Relaxed surfaces of CoAuO2 (P63/mmc)

Miller indices refer to the conventional cell with roughly a = 2.9 Å, c = 12.2 Å. A slab's termination, or an adsorbate's site, needn't be the most stable one. Unless it was free, the lattice is the bulk crystal's, which may come from another functional.

A (10-10) slab (10 Au, 10 Co and 20 O atoms), relaxed in r2SCAN+U:
40
Lattice="2.8905 0 0 0 12.1451 0 0 0 25.9016" pbc="T T F"
Au 0 9.109 7.118
O 0 7.07 7.208
O 0 11.148 7.208
Co 1.445 6.187 7.997
Co 1.445 12.031 7.997
O 0 0.958 8.736
Au 0 3.036 8.702
O 0 5.114 8.736
Au 1.445 9.109 9.61
O 1.445 6.997 9.653
O 1.445 11.221 9.653
Co 0 0.036 10.453
Co 0 6.037 10.453
O 1.445 0.971 11.291
Au 1.445 3.036 11.279
O 1.445 5.101 11.291
O 0 7.011 12.106
Au 0 9.109 12.104
O 0 11.207 12.106
Co 1.445 0 12.951
Co 1.445 6.073 12.951
O 0 0.938 13.795
Au 0 3.036 13.797
O 0 5.134 13.795
O 1.445 7.044 14.611
Au 1.445 9.109 14.623
O 1.445 11.174 14.611
Co 0 6.108 15.449
Co 0 12.109 15.449
O 1.445 0.924 16.249
O 1.445 5.148 16.249
Au 1.445 3.036 16.292
O 0 7.031 17.165
Au 0 9.109 17.199
O 0 11.187 17.165
Co 1.445 0.114 17.905
Co 1.445 5.959 17.905
O 0 0.997 18.693
O 0 5.075 18.693
Au 0 3.036 18.784

A (21-30) slab (22 Au, 22 Co and 44 O atoms), relaxed in r2SCAN+U:
88
Lattice="7.6474 0 0 0 12.1451 0 0 0 24.312" pbc="T T F"
Au 0.595 9.109 7.13
O 0.6 7.061 7.2
O 0.6 11.156 7.2
Co 2.143 0.012 7.589
Co 2.143 6.061 7.589
Au 3.726 3.036 7.746
O 3.702 0.988 7.755
O 3.702 5.085 7.755
O 5.509 7.073 8.103
Au 5.477 9.109 8.064
O 5.509 11.145 8.103
Co 7.098 6.214 8.427
Co 7.098 12.004 8.427
Au 1.047 3.036 8.638
O 1.036 0.951 8.695
O 1.036 5.121 8.695
Au 2.766 9.109 8.949
O 2.744 7.01 9.026
O 2.744 11.208 9.026
Co 4.384 0.011 9.274
Co 4.384 6.062 9.274
Au 6.008 3.036 9.543
O 6.012 0.95 9.599
O 6.012 5.122 9.599
O 0.018 7.019 9.99
Au 0.016 9.109 9.959
O 0.018 11.199 9.99
Co 1.644 0.017 10.294
Co 1.644 6.055 10.294
O 3.281 0.962 10.583
Au 3.28 3.036 10.588
O 3.281 5.111 10.583
O 4.92 7.015 10.885
Au 4.922 9.109 10.889
O 4.92 11.203 10.885
Co 6.548 0.01 11.207
Co 6.548 6.063 11.207
O 0.546 0.955 11.537
Au 0.542 3.036 11.518
O 0.546 5.118 11.537
O 2.19 7.022 11.842
Au 2.193 9.109 11.843
O 2.19 11.196 11.842
Co 3.824 0 12.156
Co 3.824 6.073 12.156
O 5.457 0.949 12.47
Au 5.454 3.036 12.469
O 5.457 5.123 12.47
O 7.102 7.027 12.775
Au 7.106 9.109 12.794
O 7.102 11.19 12.775
Co 1.1 6.082 13.105
Co 1.1 12.135 13.105
O 2.728 0.942 13.427
Au 2.726 3.036 13.423
O 2.728 5.13 13.427
O 4.367 7.034 13.729
Au 4.368 9.109 13.724
O 4.367 11.183 13.729
Co 6.003 6.09 14.018
Co 6.003 12.128 14.018
O 7.629 0.946 14.322
O 7.629 5.126 14.322
Au 7.631 3.036 14.353
O 1.636 7.023 14.713
O 1.636 11.195 14.713
Au 1.639 9.109 14.769
Co 3.263 6.083 15.038
Co 3.263 12.134 15.038
O 4.903 0.937 15.286
O 4.903 5.135 15.286
Au 4.881 3.036 15.363
O 6.612 7.024 15.617
O 6.612 11.194 15.617
Au 6.6 9.109 15.674
Co 0.55 0.141 15.885
Co 0.55 5.931 15.885
O 2.138 1 16.209
Au 2.17 3.036 16.248
O 2.138 5.072 16.209
O 3.946 7.061 16.557
Au 3.921 9.109 16.566
O 3.946 11.157 16.557
Co 5.504 6.085 16.723
Co 5.504 12.133 16.723
O 7.048 0.989 17.112
O 7.048 5.084 17.112
Au 7.052 3.036 17.182

A (11-20) slab (16 Au, 16 Co and 32 O atoms), relaxed in r2SCAN+U:
64
Lattice="5.0064 0 0 0 12.1451 0 0 0 24.3366" pbc="T T F"
O 1.572 0.986 7.149
Au 1.598 3.036 7.135
O 1.572 5.087 7.149
O 3.434 7.058 7.149
Au 3.408 9.109 7.135
O 3.434 11.16 7.149
Co 0 0 7.267
Co 0 6.073 7.267
Co 2.503 0 8.517
Au 4.143 3.036 8.489
Co 2.503 6.073 8.517
Au 0.863 9.109 8.489
O 4.146 0.949 8.567
O 4.146 5.123 8.567
O 0.86 7.022 8.567
O 0.86 11.196 8.567
Co 0 0 10.023
O 1.666 0.953 10.003
Au 1.659 3.036 10.007
O 1.666 5.12 10.003
Co 0 6.073 10.023
O 3.34 7.026 10.003
Au 3.348 9.109 10.007
O 3.34 11.192 10.003
Co 2.503 0 11.438
O 4.171 0.95 11.446
Au 4.168 3.036 11.433
O 4.171 5.122 11.446
Co 2.503 6.073 11.438
O 0.836 7.023 11.446
Au 0.838 9.109 11.433
O 0.836 11.195 11.446
Co 0 0 12.899
O 1.668 0.95 12.891
Au 1.665 3.036 12.903
O 1.668 5.122 12.891
Co 0 6.073 12.899
O 3.339 7.023 12.891
Au 3.341 9.109 12.903
O 3.339 11.195 12.891
Co 2.503 0 14.314
O 4.169 0.953 14.334
Au 4.162 3.036 14.329
O 4.169 5.12 14.334
Co 2.503 6.073 14.314
O 0.837 7.026 14.334
Au 0.844 9.109 14.329
O 0.837 11.192 14.334
Co 0 0 15.82
O 1.643 0.949 15.769
Au 1.64 3.036 15.847
O 1.643 5.123 15.769
Co 0 6.073 15.82
O 3.363 7.022 15.769
Au 3.367 9.109 15.847
O 3.363 11.196 15.769
Co 2.503 0 17.069
Co 2.503 6.073 17.069
O 4.075 0.986 17.187
Au 4.102 3.036 17.202
O 4.075 5.087 17.187
O 0.931 7.058 17.187
Au 0.905 9.109 17.202
O 0.931 11.16 17.187

A (20-21) slab (18 Au, 18 Co and 36 O atoms), relaxed in r2SCAN+U with the first 29 atoms held:
72
Lattice="2.8905 0 0 1.4452 24.4189 0 0 0 26.4626" pbc="T T F"
Co 2.89 17.608 11.15
O 1.445 12.428 11.455
O 2.89 6.302 11.662
Au 1.445 14.503 11.669
Co 2.89 23.649 11.773
Au 2.89 8.377 11.876
O 1.445 16.577 11.883
O 2.89 10.451 12.09
Co 1.445 5.271 12.395
O 2.89 0.091 12.7
Au 2.89 2.165 12.914
O 2.89 18.383 12.908
Co 1.445 11.311 13.018
O 2.89 4.239 13.128
Au 2.89 20.458 13.121
O 2.89 22.532 13.335
Co 1.445 17.352 13.64
O 2.89 12.172 13.945
O 1.445 6.046 14.153
Au 2.89 14.246 14.159
Co 1.445 23.392 14.263
Au 1.445 8.12 14.366
O 2.89 16.32 14.373
O 1.445 10.194 14.58
Co 2.89 5.014 14.885
O 2.89 24.253 15.19
Au 1.445 1.908 15.404
O 1.445 18.127 15.398
Co 2.89 11.055 15.508
O 2.89 11.016 7.248
O 2.89 18.946 8.012
Co 1.445 11.737 8.076
Au 2.89 20.975 8.141
O 2.89 22.99 8.429
Co 1.445 17.989 8.718
O 2.89 12.723 8.986
Au 2.89 14.778 9.135
O 1.445 6.602 9.25
Au 1.445 8.638 9.327
O 2.89 16.856 9.349
Co 1.445 23.781 9.315
O 1.445 10.703 9.61
Co 2.89 5.644 9.95
O 1.445 0.346 10.166
Au 1.445 2.429 10.357
O 1.445 18.636 10.445
Co 2.89 11.58 10.526
O 1.445 4.508 10.593
Au 1.445 20.715 10.638
O 1.445 22.791 10.871
O 1.445 3.983 15.577
Au 1.445 20.193 15.669
O 1.445 22.279 15.788
Co 2.89 17.104 16.14
O 1.445 11.911 16.41
Au 1.445 13.985 16.637
O 2.89 5.749 16.698
Co 2.89 23.144 16.746
O 1.445 16.05 16.806
Au 2.89 7.839 16.925
O 2.89 9.931 17.11
Co 1.445 4.589 17.314
O 1.445 23.96 17.649
Au 2.89 1.556 17.87
O 2.89 17.797 17.898
O 2.89 3.61 17.996
Co 1.445 10.918 17.965
Au 2.89 20.789 18.078
Co 1.445 16.705 18.521
O 2.89 11.707 18.852
Au 2.89 13.732 19.132
O 2.89 15.741 19.268
